Relaxed structures: Fm-3m CaS(100) on Cmce FeSi2(110)

6 cells of CaS(100) on 2 of FeSi2(110), with [011] along [001]; the film is strained by +3.3% and −3.7% in the plane and +0.2% along its normal. The learned potential PET-MAD placed the film on the substrate, for up to three pairs of terminations. DFT then relaxed up to 6 Å on each side of the interface, with the rest of the substrate held and the rest of the film rigid, and the same atoms of each slab alone.

The interface (42 Ca, 64 Fe, 42 S and 128 Si atoms), relaxed in r2SCAN+rVV10:
276
Lattice="0 7.7428 0 -12.4596 0 0 0 0 56" pbc="T T F"
Si -7.665 2.154 6.828
Si -1.435 2.154 6.828
Si -10.728 3.487 6.865
Si -4.498 3.487 6.865
Si -10.453 7.396 7.026
Si -4.223 7.396 7.026
Si -7.282 5.646 7.155
Si -1.052 5.646 7.155
Fe -11.83 1.52 7.422
Fe -5.6 1.52 7.422
Fe -8.192 0.039 7.546
Fe -1.962 0.039 7.546
Fe -8.718 3.915 7.893
Fe -2.488 3.915 7.893
Fe -11.266 5.393 8.013
Fe -5.036 5.393 8.013
Si -9.626 1.769 8.147
Si -3.396 1.769 8.147
Si -6.441 3.582 8.327
Si -0.211 3.582 8.327
Si -12.427 7.351 8.565
Si -6.198 7.351 8.565
Si -9.178 6.026 8.683
Si -2.948 6.026 8.683
Si -11.589 1.771 9.695
Si -5.359 1.771 9.695
Si -8.327 0.38 9.795
Si -2.097 0.38 9.795
Si -8.123 4.256 10.071
Si -1.893 4.256 10.071
Si -11.155 5.977 10.215
Si -4.925 5.977 10.215
Fe -9.488 2.411 10.393
Fe -3.259 2.411 10.393
Fe -12.078 3.868 10.539
Fe -5.848 3.868 10.539
Fe -6.35 7.742 10.912
Fe -0.121 7.742 10.912
Fe -8.945 6.281 11.056
Fe -2.716 6.281 11.056
Si -7.263 2.113 11.183
Si -1.033 2.113 11.183
Si -10.312 0.374 11.334
Si -4.082 0.374 11.334
Si -10.094 4.253 11.629
Si -3.864 4.253 11.629
Si -6.839 5.629 11.711
Si -0.609 5.629 11.711
Si -9.214 2.114 12.705
Si -2.984 2.114 12.705
Si -12.191 3.487 12.802
Si -5.961 3.487 12.802
Si -11.968 7.358 13.087
Si -5.738 7.358 13.087
Si -8.791 5.629 13.244
Si -2.561 5.629 13.244
Fe -7.109 1.452 13.376
Fe -0.879 1.452 13.376
Fe -9.697 0 13.519
Fe -3.467 0 13.519
Fe -10.21 3.871 13.923
Fe -3.98 3.871 13.923
Fe -6.568 5.323 14.066
Fe -0.338 5.323 14.066
Si -11.116 1.758 14.198
Si -4.886 1.758 14.198
Si -7.939 3.487 14.355
Si -1.709 3.487 14.355
Si -7.715 7.358 14.64
Si -1.486 7.358 14.64
Si -10.693 5.985 14.737
Si -4.463 5.985 14.737
Si -6.838 1.758 15.731
Si -0.608 1.758 15.731
Si -9.815 0.385 15.828
Si -3.585 0.385 15.828
Si -9.592 4.256 16.113
Si -3.362 4.256 16.113
Si -6.415 5.985 16.27
Si -0.185 5.985 16.27
Fe -10.963 2.42 16.402
Fe -4.733 2.42 16.402
Fe -7.321 3.871 16.546
Fe -1.091 3.871 16.546
Fe -7.834 0 16.949
Fe -1.604 0 16.949
Fe -10.421 6.291 17.092
Fe -4.191 6.291 17.092
Si -8.739 2.114 17.224
Si -2.51 2.114 17.224
Si -11.793 0.385 17.381
Si -5.563 0.385 17.381
Si -11.569 4.256 17.666
Si -5.339 4.256 17.666
Si -8.317 5.629 17.763
Si -2.087 5.629 17.763
Si -10.692 2.114 18.757
Si -4.462 2.114 18.757
Si -7.439 3.487 18.854
Si -1.209 3.487 18.854
Si -7.216 7.358 19.139
Si -0.986 7.358 19.139
Si -10.269 5.629 19.296
Si -4.039 5.629 19.296
Fe -8.587 1.452 19.428
Fe -2.357 1.452 19.428
Fe -11.174 0 19.572
Fe -4.944 0 19.572
Fe -11.688 3.871 19.975
Fe -5.458 3.871 19.975
Fe -8.045 5.323 20.118
Fe -1.815 5.323 20.118
Si -6.363 1.758 20.25
Si -0.134 1.758 20.25
Si -9.416 3.487 20.407
Si -3.187 3.487 20.407
Si -9.193 7.358 20.692
Si -2.963 7.358 20.692
Si -12.17 5.985 20.789
Si -5.941 5.985 20.789
Si -8.316 1.758 21.783
Si -2.086 1.758 21.783
Si -11.293 0.385 21.88
Si -5.063 0.385 21.88
Si -11.069 4.256 22.165
Si -4.84 4.256 22.165
Si -7.893 5.985 22.322
Si -1.663 5.985 22.322
Fe -12.441 2.42 22.454
Fe -6.211 2.42 22.454
Fe -8.798 3.871 22.597
Fe -2.568 3.871 22.597
Fe -9.312 0 23.001
Fe -3.082 0 23.001
Fe -11.899 6.291 23.144
Fe -5.669 6.291 23.144
Si -10.217 2.114 23.276
Si -3.987 2.114 23.276
Si -7.04 0.385 23.433
Si -0.811 0.385 23.433
Si -6.817 4.256 23.718
Si -0.587 4.256 23.718
Si -9.794 5.629 23.815
Si -3.565 5.629 23.815
Si -12.173 2.118 24.8
Si -5.941 2.119 24.816
Si -8.901 3.472 24.895
Si -2.704 3.496 24.912
Si -8.672 7.364 25.185
Si -2.477 7.365 25.203
Si -11.743 5.615 25.343
Si -5.508 5.63 25.354
Fe -10.057 1.45 25.468
Fe -3.848 1.449 25.505
Fe -6.399 0.01 25.641
Fe -0.185 0.001 25.606
Fe -6.932 3.868 26.024
Fe -0.714 3.875 26.009
Fe -9.507 5.314 26.144
Fe -3.305 5.335 26.202
Si -7.824 1.752 26.342
Si -1.635 1.764 26.294
Si -10.865 3.463 26.432
Si -4.66 3.484 26.496
Si -10.657 7.346 26.697
Si -7.4 5.994 26.826
Si -1.204 5.988 26.822
Si -4.45 7.358 26.797
Si -9.78 1.703 27.845
Si -0.323 0.413 27.897
Si -3.605 1.735 27.888
Si -6.54 0.39 28.002
Si -0.069 4.149 28.158
Si -6.307 4.237 28.206
Si -9.329 6.016 28.332
Fe -1.495 2.386 28.482
Si -3.17 6.006 28.469
Fe -7.692 2.394 28.584
Fe -10.256 3.814 28.601
Fe -4.028 3.841 28.698
Fe -10.822 7.683 28.941
Fe -7.162 6.256 29.113
Fe -0.889 6.3 29.075
Fe -4.558 7.701 29.208
Si -11.732 2.083 29.261
Si -2.209 0.423 29.448
Si -5.505 2.169 29.399
Si -8.543 0.364 29.547
Si -11.282 5.569 29.515
Si -8.286 4.339 29.649
Si -1.953 4.311 29.605
Si -5.148 5.518 29.862
S -5.158 0.915 31.464
Ca -3.037 2.706 31.914
Ca -7.269 6.624 32.05
Ca -2.954 6.651 32.018
Ca -7.294 2.743 32.096
S -1.038 4.644 32.123
S -5.111 4.801 32.148
S -9.281 0.841 32.247
Ca -11.325 2.785 32.157
S -9.275 4.706 32.238
Ca -11.396 6.74 32.232
S -0.991 0.841 32.299
S -7.157 2.756 34.942
S -3.106 2.762 34.927
S -3.08 6.656 34.94
Ca -9.277 0.83 35.005
Ca -5.117 0.834 35.031
Ca -0.997 0.847 35.008
S -11.358 2.782 35
Ca -9.264 4.707 35
Ca -5.12 4.726 34.976
Ca -1.013 4.688 34.967
S -11.369 6.621 35.018
S -7.172 6.666 34.967
S -9.284 0.836 37.817
S -5.13 0.836 37.817
S -0.977 0.836 37.817
Ca -11.36 2.771 37.817
Ca -7.207 2.771 37.817
Ca -3.054 2.771 37.817
S -9.284 4.707 37.817
S -5.13 4.707 37.817
S -0.977 4.707 37.817
Ca -11.36 6.643 37.817
Ca -7.207 6.643 37.817
Ca -3.054 6.643 37.817
Ca -9.284 0.836 40.665
Ca -5.13 0.836 40.665
Ca -0.977 0.836 40.665
S -11.36 2.771 40.665
S -7.207 2.771 40.665
S -3.054 2.771 40.665
Ca -9.284 4.707 40.665
Ca -5.13 4.707 40.665
Ca -0.977 4.707 40.665
S -11.36 6.643 40.665
S -7.207 6.643 40.665
S -3.054 6.643 40.665
S -9.284 0.836 43.513
S -5.13 0.836 43.513
S -0.977 0.836 43.513
Ca -11.36 2.771 43.513
Ca -7.207 2.771 43.513
Ca -3.054 2.771 43.513
S -9.284 4.707 43.513
S -5.13 4.707 43.513
S -0.977 4.707 43.513
Ca -11.36 6.643 43.513
Ca -7.207 6.643 43.513
Ca -3.054 6.643 43.513
S -11.361 2.772 46.334
S -7.208 2.772 46.334
S -3.054 2.772 46.334
S -11.361 6.643 46.334
S -7.208 6.643 46.334
S -3.054 6.643 46.334
Ca -9.283 0.836 46.37
Ca -5.13 0.836 46.37
Ca -0.976 0.836 46.37
Ca -9.283 4.707 46.37
Ca -5.13 4.707 46.37
Ca -0.976 4.707 46.37
Ca -11.358 2.77 49.125
Ca -7.205 2.77 49.125
Ca -3.052 2.77 49.125
Ca -11.358 6.641 49.125
Ca -7.205 6.641 49.125
Ca -3.052 6.641 49.125
S -9.282 0.835 49.208
S -5.129 0.835 49.208
S -0.975 0.835 49.208
S -9.282 4.706 49.208
S -5.129 4.706 49.208
S -0.975 4.706 49.208

The strained slab of Fm-3m CaS(100) alone (42 Ca and 42 S atoms), relaxed in r2SCAN+rVV10:
84
Lattice="0 7.7428 0 -12.4596 0 0 0 0 30.24" pbc="T T F"
S -9.19 0.78 6.575
S -5.037 0.78 6.575
S -0.884 0.78 6.575
S -9.19 4.651 6.575
S -5.037 4.651 6.575
S -0.884 4.651 6.575
Ca -11.267 2.716 6.67
Ca -7.113 2.716 6.67
Ca -2.961 2.715 6.67
Ca -11.267 6.587 6.67
Ca -7.114 6.587 6.67
Ca -2.96 6.587 6.67
Ca -9.19 0.78 9.423
Ca -5.037 0.78 9.423
Ca -0.884 0.78 9.423
S -11.267 2.716 9.445
S -7.114 2.716 9.446
S -2.961 2.716 9.445
Ca -9.19 4.652 9.423
Ca -5.037 4.652 9.423
Ca -0.884 4.652 9.423
S -11.267 6.588 9.445
S -7.114 6.588 9.445
S -2.961 6.588 9.445
S -9.19 0.781 12.272
S -5.037 0.781 12.272
S -0.884 0.781 12.272
Ca -11.267 2.717 12.272
Ca -7.114 2.717 12.272
Ca -2.961 2.717 12.272
S -9.19 4.653 12.272
S -5.037 4.653 12.272
S -0.884 4.653 12.272
Ca -11.267 6.588 12.272
Ca -7.114 6.588 12.272
Ca -2.961 6.588 12.272
Ca -9.19 0.781 15.121
Ca -5.037 0.781 15.121
Ca -0.884 0.781 15.121
S -11.267 2.717 15.121
S -7.114 2.717 15.121
S -2.961 2.717 15.121
Ca -9.19 4.653 15.121
Ca -5.037 4.653 15.121
Ca -0.884 4.653 15.121
S -11.267 6.588 15.121
S -7.114 6.588 15.121
S -2.961 6.588 15.121
S -9.19 0.781 17.969
S -5.037 0.781 17.969
S -0.884 0.781 17.969
Ca -11.267 2.717 17.969
Ca -7.114 2.717 17.969
Ca -2.961 2.717 17.969
S -9.19 4.653 17.969
S -5.037 4.653 17.969
S -0.884 4.653 17.969
Ca -11.267 6.588 17.969
Ca -7.114 6.588 17.969
Ca -2.961 6.588 17.969
Ca -9.19 0.781 20.826
Ca -5.036 0.781 20.826
Ca -0.883 0.781 20.826
S -11.268 2.717 20.79
S -7.114 2.717 20.79
S -2.961 2.717 20.79
Ca -9.19 4.653 20.826
Ca -5.036 4.653 20.826
Ca -0.883 4.653 20.826
S -11.268 6.589 20.79
S -7.114 6.589 20.79
S -2.961 6.589 20.79
Ca -11.265 2.716 23.581
Ca -7.112 2.716 23.581
Ca -2.959 2.716 23.581
Ca -11.265 6.587 23.581
Ca -7.112 6.587 23.581
Ca -2.959 6.587 23.581
S -9.189 0.781 23.664
S -5.035 0.781 23.664
S -0.882 0.781 23.664
S -9.189 4.652 23.664
S -5.035 4.652 23.664
S -0.882 4.652 23.664
